Relaxed structures: Fm-3m NaBr(110) on Pm-3m KMnF3(110)

2 cells of NaBr(110) on 1 of KMnF3(110), with [001] along [1-10]; the film is strained by −0.3% and −0.3% in the plane and +0.3% along its normal. The learned potential PET-MAD placed the film on the substrate, for up to three pairs of terminations. DFT then relaxed up to 6 Å on each side of the interface, with the rest of the substrate held and the rest of the film rigid, and the same atoms of each slab alone.

The interface (18 Br, 42 F, 14 K, 14 Mn and 18 Na atoms), relaxed in r2SCAN+rVV10:
106
Lattice="5.8731 0 0 0 8.3057 0 0 0 51.2" pbc="T T F"
F 4.467 0.002 6.654
F 4.467 4.152 6.654
K 3.185 2.078 7.701
K 3.185 6.231 7.701
Mn 5.867 0.002 7.889
F 0.249 2.079 7.882
Mn 5.866 4.155 7.889
F 0.251 6.231 7.883
F 1.649 0 8.977
F 1.646 4.153 8.978
F 4.539 0.001 9.377
F 4.539 4.154 9.377
Mn 2.94 0.001 10.577
K 0.039 2.078 10.627
F 2.9 2.078 10.593
Mn 2.939 4.154 10.577
K 0.041 6.23 10.627
F 2.899 6.232 10.592
F 1.468 0 11.974
F 4.405 0 11.974
F 1.468 4.153 11.974
F 4.405 4.153 11.974
Mn 0 0 13.442
F 0 2.076 13.442
K 2.937 2.076 13.442
Mn 0 4.153 13.442
F 0 6.229 13.442
K 2.937 6.229 13.442
F 1.468 0 14.91
F 4.405 0 14.91
F 1.468 4.153 14.91
F 4.405 4.153 14.91
Mn 2.937 0 16.378
K 0 2.076 16.378
F 2.937 2.076 16.378
Mn 2.937 4.153 16.378
K 0 6.229 16.378
F 2.937 6.229 16.378
F 1.468 0 17.847
F 4.405 0 17.847
F 1.468 4.153 17.847
F 4.405 4.153 17.847
Mn 0 0 19.315
F 0 2.076 19.315
K 2.937 2.076 19.315
Mn 0 4.153 19.315
F 0 6.229 19.315
K 2.937 6.229 19.315
F 1.468 0 20.783
F 4.405 0 20.783
F 1.468 4.153 20.783
F 4.405 4.153 20.783
K 0.035 2.075 22.187
F 2.899 2.075 22.224
Mn 2.963 4.151 22.25
K 0.034 6.227 22.189
F 2.903 6.225 22.224
Mn 2.963 8.303 22.25
F 4.657 0 23.471
F 4.657 4.149 23.473
F 1.673 4.15 23.882
F 1.676 8.297 23.879
F 0.155 2.07 25.03
K 2.998 2.07 25.022
F 0.147 6.226 25.031
K 3 6.222 25.025
Mn 0.022 4.148 25.145
Mn 0.021 8.301 25.145
F 4.135 4.138 26.129
F 4.133 8.296 26.128
Br 1.274 0.032 27.766
Br 1.275 4.185 27.765
Na 4.235 0.042 28.197
Na 4.237 4.194 28.197
Na 1.307 2.111 29.825
Na 1.306 6.264 29.825
Br 4.245 2.116 30.07
Br 4.244 6.269 30.07
Br 1.335 0.038 32.005
Br 1.335 4.191 32.005
Na 4.275 0.039 32.105
Na 4.275 4.192 32.105
Na 1.34 2.115 34.139
Br 4.276 2.115 34.139
Na 1.34 6.268 34.139
Br 4.276 6.268 34.139
Br 1.34 0.039 36.227
Na 4.276 0.039 36.227
Br 1.34 4.192 36.227
Na 4.276 4.192 36.227
Na 1.34 2.115 38.316
Br 4.276 2.115 38.316
Na 1.34 6.268 38.316
Br 4.276 6.268 38.316
Br 1.34 0.038 40.423
Na 4.274 0.04 40.373
Br 1.34 4.191 40.423
Na 4.274 4.193 40.373
Br 4.279 2.116 42.458
Br 4.279 6.269 42.458
Na 1.345 2.119 42.588
Na 1.345 6.271 42.588
Na 4.278 0.04 44.395
Na 4.278 4.193 44.395
Br 1.343 0.038 44.627
Br 1.343 4.191 44.627

The strained slab of Fm-3m NaBr(110) alone (18 Br and 18 Na atoms), relaxed in r2SCAN+rVV10:
36
Lattice="5.8731 0 0 0 8.3057 0 0 0 30.24" pbc="T T F"
Br 1.348 0.042 6.721
Br 1.348 4.195 6.721
Na 4.283 0.047 6.95
Na 4.283 4.2 6.95
Na 1.348 2.121 8.758
Na 1.348 6.274 8.758
Br 4.284 2.123 8.889
Br 4.284 6.276 8.889
Br 1.348 0.044 10.926
Br 1.348 4.197 10.926
Na 4.285 0.046 10.971
Na 4.285 4.199 10.971
Na 1.349 2.121 13.03
Br 4.286 2.121 13.03
Na 1.349 6.274 13.03
Br 4.286 6.274 13.03
Br 1.349 0.045 15.119
Na 4.286 0.045 15.119
Br 1.349 4.198 15.119
Na 4.286 4.198 15.119
Na 1.349 2.121 17.207
Br 4.286 2.121 17.207
Na 1.349 6.274 17.207
Br 4.286 6.274 17.207
Br 1.349 0.044 19.315
Na 4.283 0.046 19.265
Br 1.349 4.197 19.315
Na 4.283 4.199 19.265
Br 4.288 2.122 21.349
Br 4.288 6.275 21.349
Na 1.354 2.125 21.48
Na 1.354 6.277 21.48
Na 4.287 0.046 23.287
Na 4.287 4.199 23.287
Br 1.353 0.044 23.519
Br 1.353 4.197 23.519
